Relaxed surfaces of Rh5Si3 (Pbam)

Miller indices refer to the conventional cell with roughly a = 5.3 Å, b = 10.2 Å, c = 3.9 Å. A slab's termination, or an adsorbate's site, needn't be the most stable one. Unless it was free, the lattice is the bulk crystal's, which may come from another functional.

A (041) slab with O added as an adsorbate (1 O, 40 Rh and 24 Si atoms), relaxed in RPBE with the first 32 atoms held:
65
Lattice="5.4149 0 0 0 18.7809 0 0 0 21.4614" pbc="T T F"
Rh 0.875 1.917 6.03
Rh 1.832 11.307 6.03
Rh 4.578 4.165 6.1
Rh 3.544 13.556 6.1
Si 0.55 6.58 6.24
Si 2.158 15.97 6.24
Si 2.473 8.981 6.267
Si 0.234 18.371 6.267
Si 3.195 2.212 6.418
Rh 0.062 8.969 6.362
Si 4.927 11.602 6.418
Rh 2.645 18.36 6.362
Rh 1.854 4.609 6.525
Rh 0.853 14 6.525
Rh 3.61 6.883 6.572
Rh 4.512 16.273 6.572
Rh 4.572 0.844 8.005
Si 0.464 3.19 7.987
Rh 3.55 10.234 8.005
Si 2.244 12.581 7.987
Rh 1.749 7.957 8.417
Rh 0.959 17.347 8.417
Rh 3.538 3.469 8.504
Rh 0.013 5.607 8.536
Si 2.673 5.711 8.457
Si 4.743 8.104 8.524
Rh 4.585 12.859 8.504
Rh 2.694 14.998 8.536
Si 0.034 15.102 8.457
Si 3.379 17.494 8.524
Rh 1.842 1.233 8.626
Rh 0.866 10.623 8.626
Rh 3.529 6.882 10.328
Rh 4.553 16.274 10.335
Si 0.672 0.016 10.438
Rh 5.395 2.503 10.425
Rh 2.766 11.879 10.42
Rh 0.845 14.028 10.447
Rh 3.665 0.161 10.542
Si 2.734 2.41 10.507
Rh 1.855 4.648 10.454
Si 2.048 9.373 10.456
Si 5.35 11.784 10.501
Rh 4.45 9.516 10.553
Rh 0.764 7.26 10.876
Si 4.942 4.943 10.991
Si 3.181 14.306 10.963
Rh 1.87 16.664 10.951
Rh 1.019 10.623 12.312
Rh 1.806 1.236 12.392
Rh 3.552 3.525 12.431
Rh 4.598 12.923 12.434
Si 2.193 5.882 12.546
Si 0.502 15.292 12.529
Rh 2.486 8.288 12.635
Rh 5.354 17.932 12.597
Si 4.862 1.543 12.719
Si 5.001 8.63 12.744
Si 2.942 17.919 12.692
Rh 0.824 3.937 12.863
Rh 4.552 6.256 12.933
Rh 1.914 13.331 12.856
Rh 3.594 15.594 12.921
Si 3.256 11.058 12.955
O 3.974 9.731 13.799

A (041) slab with O added as an adsorbate (1 O, 40 Rh and 24 Si atoms), relaxed in RPBE with the first 32 atoms held:
65
Lattice="5.4149 0 0 0 18.7809 0 0 0 21.4614" pbc="T T F"
Rh 0.875 1.917 6.03
Rh 1.832 11.307 6.03
Rh 4.578 4.165 6.1
Rh 3.544 13.556 6.1
Si 0.55 6.58 6.24
Si 2.158 15.97 6.24
Si 2.473 8.981 6.267
Si 0.234 18.371 6.267
Si 3.195 2.212 6.418
Rh 0.062 8.969 6.362
Si 4.927 11.602 6.418
Rh 2.645 18.36 6.362
Rh 1.854 4.609 6.525
Rh 0.853 14 6.525
Rh 3.61 6.883 6.572
Rh 4.512 16.273 6.572
Rh 4.572 0.844 8.005
Si 0.464 3.19 7.987
Rh 3.55 10.234 8.005
Si 2.244 12.581 7.987
Rh 1.749 7.957 8.417
Rh 0.959 17.347 8.417
Rh 3.538 3.469 8.504
Rh 0.013 5.607 8.536
Si 2.673 5.711 8.457
Si 4.743 8.104 8.524
Rh 4.585 12.859 8.504
Rh 2.694 14.998 8.536
Si 0.034 15.102 8.457
Si 3.379 17.494 8.524
Rh 1.842 1.233 8.626
Rh 0.866 10.623 8.626
Rh 3.59 6.898 10.339
Rh 4.547 16.283 10.335
Si 0.654 0.008 10.426
Rh 5.41 2.515 10.41
Si 2.066 9.426 10.426
Rh 2.73 11.91 10.422
Rh 3.659 0.18 10.535
Si 2.662 2.439 10.492
Rh 1.852 4.727 10.533
Rh 4.477 9.571 10.538
Si 5.4 11.809 10.506
Rh 0.837 14.051 10.456
Si 4.921 4.926 10.961
Rh 0.868 7.335 10.953
Si 3.179 14.325 10.975
Rh 1.864 16.668 10.959
Rh 1.804 1.188 12.366
Rh 3.528 3.483 12.404
Rh 0.931 10.638 12.39
Rh 4.579 12.909 12.436
Si 0.493 15.303 12.546
Si 2.252 6.021 12.619
Rh 2.823 8.564 12.597
Rh 5.35 17.922 12.604
Si 4.872 1.537 12.728
Si 5.21 8.547 12.692
Si 3.266 10.964 12.745
Si 2.96 17.905 12.693
Rh 0.781 3.718 12.85
Rh 1.883 13.348 12.863
Rh 3.586 15.589 12.938
Rh 4.603 6.181 12.954
O 1.179 5.576 13.844

A (041) slab (40 Rh and 24 Si atoms), relaxed in RPBE with the first 32 atoms held:
64
Lattice="5.4149 0 0 0 18.7809 0 0 0 21.4614" pbc="T T F"
Rh 0.875 1.917 6.03
Rh 1.832 11.307 6.03
Rh 4.578 4.165 6.1
Rh 3.544 13.556 6.1
Si 0.55 6.58 6.24
Si 2.158 15.97 6.24
Si 2.473 8.981 6.267
Si 0.234 18.371 6.267
Si 3.195 2.212 6.418
Rh 0.062 8.969 6.362
Si 4.927 11.602 6.418
Rh 2.645 18.36 6.362
Rh 1.854 4.609 6.525
Rh 0.853 14 6.525
Rh 3.61 6.883 6.572
Rh 4.512 16.273 6.572
Rh 4.572 0.844 8.005
Si 0.464 3.19 7.987
Rh 3.55 10.234 8.005
Si 2.244 12.581 7.987
Rh 1.749 7.957 8.417
Rh 0.959 17.347 8.417
Rh 3.538 3.469 8.504
Rh 0.013 5.607 8.536
Si 2.673 5.711 8.457
Si 4.743 8.104 8.524
Rh 4.585 12.859 8.504
Rh 2.694 14.998 8.536
Si 0.034 15.102 8.457
Si 3.379 17.494 8.524
Rh 1.842 1.233 8.626
Rh 0.866 10.623 8.626
Rh 3.575 6.888 10.336
Rh 4.548 16.279 10.335
Si 0.673 0.016 10.439
Rh 5.404 2.512 10.425
Si 2.036 9.406 10.438
Rh 2.72 11.904 10.425
Rh 3.668 0.166 10.548
Si 2.736 2.409 10.505
Rh 1.878 4.653 10.457
Rh 4.455 9.556 10.546
Si 5.385 11.801 10.506
Rh 0.831 14.045 10.456
Si 4.95 4.928 10.974
Rh 0.843 7.276 10.957
Si 3.173 14.319 10.973
Rh 1.867 16.669 10.954
Rh 1.799 1.233 12.391
Rh 3.562 3.504 12.436
Rh 0.906 10.625 12.389
Rh 4.561 12.9 12.436
Si 2.22 5.907 12.542
Si 0.489 15.301 12.543
Rh 2.771 8.537 12.601
Rh 5.354 17.919 12.6
Si 4.855 1.524 12.714
Si 5.182 8.528 12.695
Si 3.26 10.927 12.721
Si 2.942 17.919 12.699
Rh 0.838 3.952 12.858
Rh 4.539 6.2 12.932
Rh 1.869 13.344 12.862
Rh 3.58 15.591 12.932

A (041) slab with CO added as an adsorbate (1 C, 1 O, 40 Rh and 24 Si atoms), relaxed in RPBE with the first 32 atoms held:
66
Lattice="5.4149 0 0 0 18.7809 0 0 0 21.4614" pbc="T T F"
Rh 0.875 1.917 6.03
Rh 1.832 11.307 6.03
Rh 4.578 4.165 6.1
Rh 3.544 13.556 6.1
Si 0.55 6.58 6.24
Si 2.158 15.97 6.24
Si 2.473 8.981 6.267
Si 0.234 18.371 6.267
Si 3.195 2.212 6.418
Rh 0.062 8.969 6.362
Si 4.927 11.602 6.418
Rh 2.645 18.36 6.362
Rh 1.854 4.609 6.525
Rh 0.853 14 6.525
Rh 3.61 6.883 6.572
Rh 4.512 16.273 6.572
Rh 4.572 0.844 8.005
Si 0.464 3.19 7.987
Rh 3.55 10.234 8.005
Si 2.244 12.581 7.987
Rh 1.749 7.957 8.417
Rh 0.959 17.347 8.417
Rh 3.538 3.469 8.504
Rh 0.013 5.607 8.536
Si 2.673 5.711 8.457
Si 4.743 8.104 8.524
Rh 4.585 12.859 8.504
Rh 2.694 14.998 8.536
Si 0.034 15.102 8.457
Si 3.379 17.494 8.524
Rh 1.842 1.233 8.626
Rh 0.866 10.623 8.626
Rh 3.574 6.891 10.333
Rh 4.554 16.281 10.33
Si 0.675 0.017 10.44
Rh 5.402 2.515 10.426
Si 2.031 9.407 10.436
Rh 2.705 11.918 10.437
Si 2.735 2.41 10.505
Rh 1.875 4.654 10.456
Si 5.404 11.816 10.516
Rh 0.865 14.057 10.487
Rh 3.67 0.166 10.55
Rh 4.452 9.568 10.55
Si 3.218 14.315 10.937
Rh 1.868 16.682 10.949
Si 4.946 4.928 10.97
Rh 0.838 7.278 10.953
Rh 1.797 1.231 12.39
Rh 3.558 3.505 12.436
Rh 0.899 10.616 12.397
Rh 4.527 12.886 12.44
Si 2.219 5.902 12.539
Si 0.474 15.31 12.521
Rh 2.769 8.515 12.594
Rh 5.349 17.915 12.606
Si 4.854 1.527 12.712
Si 5.18 8.523 12.701
Si 3.284 10.878 12.664
Si 2.942 17.918 12.701
Rh 0.836 3.947 12.858
Rh 4.543 6.195 12.931
Rh 3.58 15.584 12.916
Rh 1.827 13.337 13.038
C 1.914 13.405 14.89
O 1.935 13.473 16.049

A (041) slab with CO added as an adsorbate (1 C, 1 O, 40 Rh and 24 Si atoms), relaxed in RPBE with the first 32 atoms held:
66
Lattice="5.4149 0 0 0 18.7809 0 0 0 21.4614" pbc="T T F"
Rh 0.875 1.917 6.03
Rh 1.832 11.307 6.03
Rh 4.578 4.165 6.1
Rh 3.544 13.556 6.1
Si 0.55 6.58 6.24
Si 2.158 15.97 6.24
Si 2.473 8.981 6.267
Si 0.234 18.371 6.267
Si 3.195 2.212 6.418
Rh 0.062 8.969 6.362
Si 4.927 11.602 6.418
Rh 2.645 18.36 6.362
Rh 1.854 4.609 6.525
Rh 0.853 14 6.525
Rh 3.61 6.883 6.572
Rh 4.512 16.273 6.572
Rh 4.572 0.844 8.005
Si 0.464 3.19 7.987
Rh 3.55 10.234 8.005
Si 2.244 12.581 7.987
Rh 1.749 7.957 8.417
Rh 0.959 17.347 8.417
Rh 3.538 3.469 8.504
Rh 0.013 5.607 8.536
Si 2.673 5.711 8.457
Si 4.743 8.104 8.524
Rh 4.585 12.859 8.504
Rh 2.694 14.998 8.536
Si 0.034 15.102 8.457
Si 3.379 17.494 8.524
Rh 1.842 1.233 8.626
Rh 0.866 10.623 8.626
Rh 3.572 6.895 10.335
Rh 4.532 16.262 10.343
Si 0.657 0.009 10.431
Rh 5.399 2.521 10.424
Si 2.04 9.419 10.433
Rh 2.724 11.905 10.409
Si 2.718 2.413 10.506
Rh 1.872 4.66 10.457
Rh 4.465 9.564 10.547
Si 5.378 11.818 10.509
Rh 0.846 14.054 10.463
Rh 3.658 0.171 10.556
Si 4.942 4.934 10.976
Rh 0.84 7.286 10.959
Si 3.151 14.32 11.012
Rh 1.867 16.67 10.963
Rh 1.758 1.222 12.38
Rh 3.549 3.502 12.435
Rh 0.902 10.66 12.397
Rh 4.568 12.908 12.447
Si 2.209 5.912 12.539
Si 0.464 15.297 12.511
Rh 2.768 8.559 12.595
Rh 5.329 17.878 12.604
Si 4.81 1.498 12.684
Si 5.186 8.543 12.698
Si 3.265 10.93 12.693
Si 2.92 17.929 12.723
Rh 0.828 3.958 12.856
Rh 4.528 6.211 12.93
Rh 1.917 13.376 13.028
Rh 3.572 15.572 13.013
C 2.864 14.314 14.514
O 2.958 14.263 15.688
